Relaxed surfaces of SrCuSi (P63/mmc)

Miller indices refer to the conventional cell with roughly a = 4.1 Å, c = 9.4 Å. A slab's termination, or an adsorbate's site, needn't be the most stable one. Unless it was free, the lattice is the bulk crystal's, which may come from another functional.

A (10-12) slab with NH added as an adsorbate (16 Cu, 1 H, 1 N, 16 Si and 16 Sr atoms), relaxed in r2SCAN with the first 24 atoms held:
50
Lattice="8.1644 0 0 0 11.7642 0 0 0 24.8184" pbc="T T F"
Cu 2.041 1.128 6.604
Cu 6.123 1.128 6.604
Si 0 7.054 6.676
Si 4.082 7.054 6.676
Sr 0 3.834 6.939
Sr 4.082 3.834 6.939
Sr 2.041 9.692 6.923
Sr 6.123 9.692 6.923
Cu 2.041 6.331 7.269
Cu 6.123 6.331 7.269
Si 0 0.542 7.368
Si 4.082 0.542 7.368
Si 2.041 4.999 9.193
Si 6.123 4.999 9.193
Cu 0 10.862 9.231
Cu 4.082 10.862 9.231
Sr 2.041 1.675 9.778
Sr 6.123 1.675 9.778
Sr 0 7.578 9.823
Sr 4.082 7.578 9.823
Cu 0 4.234 10.203
Cu 4.082 4.234 10.203
Si 2.041 10.115 10.208
Si 6.123 10.115 10.208
Si 4.09 2.814 12.137
Si 8.159 2.811 12.128
Cu 6.122 8.65 12.112
Cu 2.036 8.691 12.102
Sr 2.037 5.314 12.51
Sr 6.117 5.357 12.498
Sr 0.013 11.239 12.53
Sr 4.073 11.238 12.529
Cu 2.048 2.047 13.111
Cu 6.122 2.037 13.098
Si 0.033 7.923 13.083
Si 4.047 7.929 13.072
Si 6.13 0.518 14.895
Cu 4.1 6.519 14.945
Si 2.05 0.593 14.964
Cu 0.01 6.601 15.026
Sr 6.127 9.051 15.33
Sr 8.144 3.169 15.448
Sr 2.058 9.105 15.369
Sr 4.153 3.198 15.552
Si 2.058 5.912 15.677
Cu 0.004 11.746 15.715
Cu 4.095 11.743 15.708
Si 6.13 5.864 15.839
N 6.139 4.325 16.601
H 6.541 4.307 17.536

A (10-12) slab with NH added as an adsorbate (16 Cu, 1 H, 1 N, 16 Si and 16 Sr atoms), relaxed in r2SCAN with the first 24 atoms held:
50
Lattice="8.1644 0 0 0 11.7642 0 0 0 24.8184" pbc="T T F"
Cu 2.041 1.128 6.604
Cu 6.123 1.128 6.604
Si 0 7.054 6.676
Si 4.082 7.054 6.676
Sr 0 3.834 6.939
Sr 4.082 3.834 6.939
Sr 2.041 9.692 6.923
Sr 6.123 9.692 6.923
Cu 2.041 6.331 7.269
Cu 6.123 6.331 7.269
Si 0 0.542 7.368
Si 4.082 0.542 7.368
Si 2.041 4.999 9.193
Si 6.123 4.999 9.193
Cu 0 10.862 9.231
Cu 4.082 10.862 9.231
Sr 2.041 1.675 9.778
Sr 6.123 1.675 9.778
Sr 0 7.578 9.823
Sr 4.082 7.578 9.823
Cu 0 4.234 10.203
Cu 4.082 4.234 10.203
Si 2.041 10.115 10.208
Si 6.123 10.115 10.208
Si 0.014 2.788 12.114
Si 4.068 2.788 12.114
Cu 2.041 8.704 12.121
Cu 6.123 8.675 12.11
Sr 2.041 5.327 12.481
Sr 6.123 5.323 12.518
Sr 4.095 11.242 12.534
Sr 8.152 11.241 12.534
Cu 2.041 1.972 13.068
Cu 6.123 2.048 13.073
Si 0.012 7.928 13.127
Si 4.07 7.928 13.127
Si 6.123 0.612 14.929
Cu 4.097 6.585 15.038
Cu 8.149 6.585 15.038
Si 2.041 0.663 15.119
Sr 2.041 9.045 15.413
Sr 6.123 9.045 15.385
Sr 0.031 3.222 15.457
Sr 4.051 3.221 15.457
Si 2.041 5.897 15.579
Cu 4.123 11.579 15.603
Cu 8.123 11.579 15.603
Si 6.123 5.843 15.666
N 2.041 1.972 16.304
H 2.04 1.635 17.264

A (10-12) slab with N2 added as an adsorbate (16 Cu, 2 N, 16 Si and 16 Sr atoms), relaxed in r2SCAN with the first 24 atoms held:
50
Lattice="8.1644 0 0 0 11.7642 0 0 0 24.8184" pbc="T T F"
Cu 2.041 1.128 6.604
Cu 6.123 1.128 6.604
Si 0 7.054 6.676
Si 4.082 7.054 6.676
Sr 0 3.834 6.939
Sr 4.082 3.834 6.939
Sr 2.041 9.692 6.923
Sr 6.123 9.692 6.923
Cu 2.041 6.331 7.269
Cu 6.123 6.331 7.269
Si 0 0.542 7.368
Si 4.082 0.542 7.368
Si 2.041 4.999 9.193
Si 6.123 4.999 9.193
Cu 0 10.862 9.231
Cu 4.082 10.862 9.231
Sr 2.041 1.675 9.778
Sr 6.123 1.675 9.778
Sr 0 7.578 9.823
Sr 4.082 7.578 9.823
Cu 0 4.234 10.203
Cu 4.082 4.234 10.203
Si 2.041 10.115 10.208
Si 6.123 10.115 10.208
Si 0.003 2.811 12.123
Si 4.079 2.811 12.123
Cu 2.041 8.646 12.128
Cu 6.123 8.721 12.111
Sr 2.041 5.339 12.504
Sr 6.123 5.309 12.504
Sr 4.098 11.255 12.533
Sr 8.149 11.255 12.533
Cu 2.041 2.07 13.104
Cu 6.123 2.055 13.109
Si 4.134 7.943 13.098
Si 8.112 7.943 13.098
Si 2.041 0.571 14.898
Si 6.123 0.615 14.967
Cu 4.118 6.56 14.965
Cu 8.127 6.56 14.965
Sr 2.041 9.131 15.341
Sr 6.123 9.095 15.394
Sr 0.028 3.196 15.492
Sr 4.054 3.196 15.493
Si 6.123 5.872 15.669
Si 2.041 5.968 15.664
Cu 0.004 11.76 15.7
Cu 4.077 11.76 15.7
N 2.041 4.654 16.762
N 2.042 3.628 17.352

A (10-12) slab with N2 added as an adsorbate (16 Cu, 2 N, 16 Si and 16 Sr atoms), relaxed in r2SCAN with the first 24 atoms held:
50
Lattice="8.1644 0 0 0 11.7642 0 0 0 24.8184" pbc="T T F"
Cu 2.041 1.128 6.604
Cu 6.123 1.128 6.604
Si 0 7.054 6.676
Si 4.082 7.054 6.676
Sr 0 3.834 6.939
Sr 4.082 3.834 6.939
Sr 2.041 9.692 6.923
Sr 6.123 9.692 6.923
Cu 2.041 6.331 7.269
Cu 6.123 6.331 7.269
Si 0 0.542 7.368
Si 4.082 0.542 7.368
Si 2.041 4.999 9.193
Si 6.123 4.999 9.193
Cu 0 10.862 9.231
Cu 4.082 10.862 9.231
Sr 2.041 1.675 9.778
Sr 6.123 1.675 9.778
Sr 0 7.578 9.823
Sr 4.082 7.578 9.823
Cu 0 4.234 10.203
Cu 4.082 4.234 10.203
Si 2.041 10.115 10.208
Si 6.123 10.115 10.208
Si 0 2.775 12.131
Si 4.082 2.821 12.081
Cu 2.042 8.686 12.122
Cu 6.123 8.686 12.122
Sr 2.045 5.343 12.494
Sr 6.12 5.343 12.494
Sr 4.083 11.242 12.535
Sr 0 11.222 12.551
Cu 2.058 2.055 13.08
Cu 6.107 2.056 13.08
Si 0 7.929 13.14
Si 4.083 7.93 13.14
Si 1.956 0.629 14.943
Si 6.209 0.629 14.942
Cu 0 6.558 15.028
Cu 4.083 6.579 15.047
Sr 0.001 3.226 15.405
Sr 4.083 3.207 15.384
Sr 2.033 9.058 15.435
Sr 6.133 9.058 15.437
Cu 4.082 0.001 15.528
Si 2.046 5.834 15.634
Si 6.119 5.834 15.634
Cu 0 11.758 15.963
N 0.001 10.397 17.212
N 0 9.315 17.574

A (10-13) slab with NH added as an adsorbate (16 Cu, 1 H, 1 N, 16 Si and 16 Sr atoms), relaxed in r2SCAN with the first 25 atoms held:
50
Lattice="8.1644 0 0 2.0411 14.1735 0 0 0 24.7808" pbc="T T F"
Sr 8.146 3.651 6.504
Si 8.161 6.676 6.82
Cu 2.015 5.625 7.456
Cu 6.143 5.627 7.472
Si 4.083 4.263 7.617
Sr 1.942 9.052 7.684
Sr 6.223 9.061 7.664
Cu 2.043 12.173 7.946
Cu 6.121 12.16 7.962
Si 4.079 11.383 8.537
Si 8.168 11.47 8.626
Sr 2.051 0.497 8.915
Sr 6.109 0.525 8.933
Si 2.028 3.841 8.98
Si 6.13 3.85 9.02
Cu 8.163 2.833 9.619
Cu 4.078 2.927 9.675
Sr 8.152 6.319 10.014
Sr 4.1 6.356 10.125
Cu 4.084 9.591 10.091
Cu 8.164 9.644 10.165
Si 2.046 8.659 10.971
Si 6.121 8.698 10.969
Sr 2.058 11.994 11.139
Sr 6.107 12.008 11.142
Si 8.168 1.136 11.317
Si 4.083 1.161 11.312
Cu 6.126 0.185 12.14
Sr 2.032 3.441 12.141
Cu 2.047 0.234 12.215
Sr 6.13 3.497 12.282
Cu 6.128 6.892 12.47
Cu 2.046 6.916 12.575
Si 8.164 5.968 13.214
Si 4.093 5.975 13.251
Sr 4.131 9.304 13.521
Sr 8.11 9.287 13.501
Si 8.084 12.549 13.696
Si 4.185 12.629 13.781
Cu 2.055 11.908 14.29
Cu 6.126 11.394 14.474
Sr 4.199 0.731 14.615
Sr 8.06 0.802 14.61
Si 2.034 5.549 14.563
Cu 4.133 4.358 14.904
Cu 8.099 4.353 14.879
N 6.129 9.384 15.06
Si 6.115 3.363 15.5
Sr 6.136 6.8 15.631
H 6.113 9.641 16.057

A (10-13) slab with NH added as an adsorbate (16 Cu, 1 H, 1 N, 16 Si and 16 Sr atoms), relaxed in r2SCAN with the first 25 atoms held:
50
Lattice="8.1644 0 0 2.0411 14.1735 0 0 0 24.7808" pbc="T T F"
Sr 8.146 3.651 6.504
Si 8.161 6.676 6.82
Cu 2.015 5.625 7.456
Cu 6.143 5.627 7.472
Si 4.083 4.263 7.617
Sr 1.942 9.052 7.684
Sr 6.223 9.061 7.664
Cu 2.043 12.173 7.946
Cu 6.121 12.16 7.962
Si 4.079 11.383 8.537
Si 8.168 11.47 8.626
Sr 2.051 0.497 8.915
Sr 6.109 0.525 8.933
Si 2.028 3.841 8.98
Si 6.13 3.85 9.02
Cu 8.163 2.833 9.619
Cu 4.078 2.927 9.675
Sr 8.152 6.319 10.014
Sr 4.1 6.356 10.125
Cu 4.084 9.591 10.091
Cu 8.164 9.644 10.165
Si 2.046 8.659 10.971
Si 6.121 8.698 10.969
Sr 2.058 11.994 11.139
Sr 6.107 12.008 11.142
Si 8.158 1.135 11.328
Si 4.086 1.166 11.317
Cu 6.124 0.19 12.13
Cu 2.04 0.228 12.201
Sr 2.026 3.417 12.162
Sr 6.131 3.525 12.269
Cu 2.047 6.927 12.614
Cu 6.126 6.992 12.649
Si 8.16 6.042 13.284
Si 4.095 6.066 13.335
Sr 8.18 9.322 13.34
Sr 4.073 9.36 13.361
Si 8.163 12.507 13.614
Si 4.087 12.619 13.769
Cu 2.04 11.838 14.318
Cu 6.128 11.814 14.322
Si 2.036 5.491 14.582
Sr 4.217 0.772 14.708
Sr 8.026 0.766 14.733
Cu 4.089 4.206 14.787
Cu 8.149 4.196 14.764
Si 6.119 3.233 15.582
Sr 6.146 6.218 15.782
N 6.122 1.563 16.119
H 6.077 1.455 17.13

A (10-13) slab with NH added as an adsorbate (16 Cu, 1 H, 1 N, 16 Si and 16 Sr atoms), relaxed in r2SCAN with the first 25 atoms held:
50
Lattice="8.1644 0 0 2.0411 14.1735 0 0 0 24.7808" pbc="T T F"
Sr 8.146 3.651 6.504
Si 8.161 6.676 6.82
Cu 2.015 5.625 7.456
Cu 6.143 5.627 7.472
Si 4.083 4.263 7.617
Sr 1.942 9.052 7.684
Sr 6.223 9.061 7.664
Cu 2.043 12.173 7.946
Cu 6.121 12.16 7.962
Si 4.079 11.383 8.537
Si 8.168 11.47 8.626
Sr 2.051 0.497 8.915
Sr 6.109 0.525 8.933
Si 2.028 3.841 8.98
Si 6.13 3.85 9.02
Cu 8.163 2.833 9.619
Cu 4.078 2.927 9.675
Sr 8.152 6.319 10.014
Sr 4.1 6.356 10.125
Cu 4.084 9.591 10.091
Cu 8.164 9.644 10.165
Si 2.046 8.659 10.971
Si 6.121 8.698 10.969
Sr 2.058 11.994 11.139
Sr 6.107 12.008 11.142
Si 4.073 1.148 11.311
Si 8.176 1.11 11.319
Cu 2.043 0.152 12.121
Cu 6.123 0.171 12.111
Sr 2.026 3.444 12.135
Sr 6.137 3.477 12.271
Cu 2.047 6.879 12.597
Cu 6.126 6.96 12.626
Si 4.109 5.971 13.296
Si 8.151 5.97 13.259
Sr 8.178 9.256 13.337
Sr 4.068 9.242 13.365
Si 8.16 12.529 13.676
Si 4.087 12.607 13.911
Cu 6.153 11.646 14.197
Cu 2.013 11.671 14.184
Sr 4.151 0.772 14.646
Si 2.042 5.499 14.611
Sr 8.094 0.766 14.662
Cu 4.121 4.214 14.831
Cu 8.13 4.21 14.807
N 4.087 13.744 15.28
Si 6.125 3.177 15.481
Sr 6.146 6.189 15.782
H 4.084 13.268 16.181

A (10-13) slab (16 Cu, 16 Si and 16 Sr atoms), relaxed in r2SCAN with the first 25 atoms held:
48
Lattice="8.1644 0 0 2.0411 14.1735 0 0 0 24.7808" pbc="T T F"
Sr 8.146 3.651 6.504
Si 8.161 6.676 6.82
Cu 2.015 5.625 7.456
Cu 6.143 5.627 7.472
Si 4.083 4.263 7.617
Sr 1.942 9.052 7.684
Sr 6.223 9.061 7.664
Cu 2.043 12.173 7.946
Cu 6.121 12.16 7.962
Si 4.079 11.383 8.537
Si 8.168 11.47 8.626
Sr 2.051 0.497 8.915
Sr 6.109 0.525 8.933
Si 2.028 3.841 8.98
Si 6.13 3.85 9.02
Cu 8.163 2.833 9.619
Cu 4.078 2.927 9.675
Sr 8.152 6.319 10.014
Sr 4.1 6.356 10.125
Cu 4.084 9.591 10.091
Cu 8.164 9.644 10.165
Si 2.046 8.659 10.971
Si 6.121 8.698 10.969
Sr 2.058 11.994 11.139
Sr 6.107 12.008 11.142
Si 8.165 1.126 11.314
Si 4.079 1.161 11.304
Cu 6.122 0.175 12.117
Sr 2.024 3.441 12.134
Cu 2.041 0.226 12.19
Sr 6.134 3.501 12.263
Cu 2.044 6.897 12.612
Cu 6.127 6.993 12.654
Si 4.108 6.015 13.324
Si 8.147 5.99 13.278
Sr 8.179 9.302 13.341
Sr 4.073 9.332 13.358
Si 8.163 12.522 13.665
Si 4.083 12.606 13.751
Cu 2.042 11.83 14.331
Cu 6.121 11.813 14.334
Sr 4.177 0.766 14.596
Sr 8.066 0.76 14.615
Si 2.04 5.486 14.609
Cu 4.111 4.196 14.806
Cu 8.139 4.186 14.794
Si 6.121 3.133 15.453
Sr 6.145 6.152 15.787

A (10-13) slab with N2 added as an adsorbate (16 Cu, 2 N, 16 Si and 16 Sr atoms), relaxed in r2SCAN with the first 25 atoms held:
50
Lattice="8.1644 0 0 2.0411 14.1735 0 0 0 24.7808" pbc="T T F"
Sr 8.146 3.651 6.504
Si 8.161 6.676 6.82
Cu 2.015 5.625 7.456
Cu 6.143 5.627 7.472
Si 4.083 4.263 7.617
Sr 1.942 9.052 7.684
Sr 6.223 9.061 7.664
Cu 2.043 12.173 7.946
Cu 6.121 12.16 7.962
Si 4.079 11.383 8.537
Si 8.168 11.47 8.626
Sr 2.051 0.497 8.915
Sr 6.109 0.525 8.933
Si 2.028 3.841 8.98
Si 6.13 3.85 9.02
Cu 8.163 2.833 9.619
Cu 4.078 2.927 9.675
Sr 8.152 6.319 10.014
Sr 4.1 6.356 10.125
Cu 4.084 9.591 10.091
Cu 8.164 9.644 10.165
Si 2.046 8.659 10.971
Si 6.121 8.698 10.969
Sr 2.058 11.994 11.139
Sr 6.107 12.008 11.142
Si 8.166 1.133 11.297
Si 4.082 1.154 11.298
Cu 6.127 0.18 12.108
Sr 2.027 3.423 12.121
Cu 2.039 0.23 12.178
Sr 6.136 3.492 12.257
Cu 2.049 6.908 12.597
Cu 6.129 6.926 12.553
Si 8.157 5.963 13.241
Si 4.106 5.976 13.284
Sr 8.153 9.271 13.437
Sr 4.098 9.293 13.454
Si 8.1 12.532 13.653
Si 4.161 12.619 13.737
Cu 2.053 11.86 14.184
Cu 6.13 11.645 14.477
Sr 4.184 0.747 14.56
Sr 8.064 0.745 14.587
Si 2.042 5.486 14.551
Cu 4.136 4.231 14.823
Cu 8.121 4.225 14.802
N 6.13 10.011 15.257
Si 6.129 3.183 15.443
N 6.134 8.828 15.354
Sr 6.146 6.333 15.765
